Relaxed structures from a DFT study of these cases:
- a 2-atom Rh cluster on Si(100)-(2×1), with one F on each dimer atom
- a single Rh adatom on Si(100)-(2×1), with one F on each dimer atom
- a 3-atom Rh cluster on Si(100)-(2×1), with one F on each dimer atom

They can include metastable forms and reference structures, such as a clean host or a free molecule. Learned potentials proposed many of the starting structures, and made any amorphous part.

A slab (F8H16Rh3Si56), relaxed in rev-vdW-DF2 with the first 32 atoms held:
83
Lattice="10.8715 0 0 0 10.8715 0 0 0 28.9" pbc="T T F"
H 0.805 0.806 2.004
H 6.239 0.804 2
H 1.912 1.913 2.004
H 7.349 1.915 2
H 3.523 3.524 2.004
H 8.957 3.522 2
H 4.63 4.631 2.004
H 10.067 4.632 2
H 0.803 6.24 2
H 6.241 6.242 2.004
H 7.348 7.349 2.004
H 1.914 7.35 2
H 3.521 8.958 2
H 8.959 8.96 2.004
H 4.631 10.068 2
H 10.066 10.067 2.004
Si 0 0.001 2.927
Si 5.435 0.001 2.927
Si 2.717 2.718 2.927
Si 8.153 2.718 2.927
Si 0 5.436 2.927
Si 5.435 5.436 2.927
Si 2.717 8.154 2.927
Si 8.153 8.154 2.927
Si 4.076 1.36 4.286
Si 9.512 1.36 4.286
Si 1.358 4.077 4.286
Si 6.794 4.077 4.286
Si 4.076 6.795 4.286
Si 9.512 6.795 4.286
Si 1.358 9.513 4.286
Si 6.794 9.513 4.286
Si 10.857 2.725 5.636
Si 2.712 10.87 5.634
Si 5.455 2.704 5.663
Si 2.722 5.447 5.653
Si 8.149 5.45 5.661
Si 0.006 8.137 5.654
Si 5.442 8.165 5.666
Si 8.153 10.847 5.654
Si 1.331 1.347 6.966
Si 6.812 1.325 7.049
Si 4.113 4.109 6.994
Si 9.51 4.077 7.022
Si 1.348 6.778 7.049
Si 6.819 6.833 7.045
Si 4.065 9.533 7.026
Si 9.508 9.491 7.024
Si 2.696 2.746 8.248
Si 10.813 0.041 8.366
Si 5.345 0.069 8.435
Si 8.257 2.619 8.388
Si 0.044 5.348 8.421
Si 5.444 5.488 8.374
Si 8.265 8.066 8.441
Si 2.638 8.251 8.395
Si 3.983 1.507 9.736
Si 6.86 3.938 9.687
Si 3.791 6.747 9.713
Rh 8.146 10.118 9.732
Si 1.399 3.948 9.764
Si 1.315 9.621 9.76
Si 9.431 1.245 9.875
Si 9.659 6.67 9.861
Si 6.021 9.608 10.24
Rh 7.361 7.571 10.65
Rh 5.506 5.58 10.828
Si 2.225 0.536 10.982
Si 0.419 2.166 11.011
Si 5.007 3.169 11.056
Si 3.13 4.895 11.106
Si 8.071 5.374 11.115
Si 0.001 8.238 11.148
Si 5.193 7.845 11.536
Si 8.777 9.168 11.681
F 0.947 7.58 12.283
F 2.659 0.131 12.488
F 0.129 2.616 12.536
F 5.365 2.556 12.507
F 8.63 4.742 12.488
F 2.571 5.205 12.584
F 4.529 8.237 12.938
F 8.464 9.751 13.142
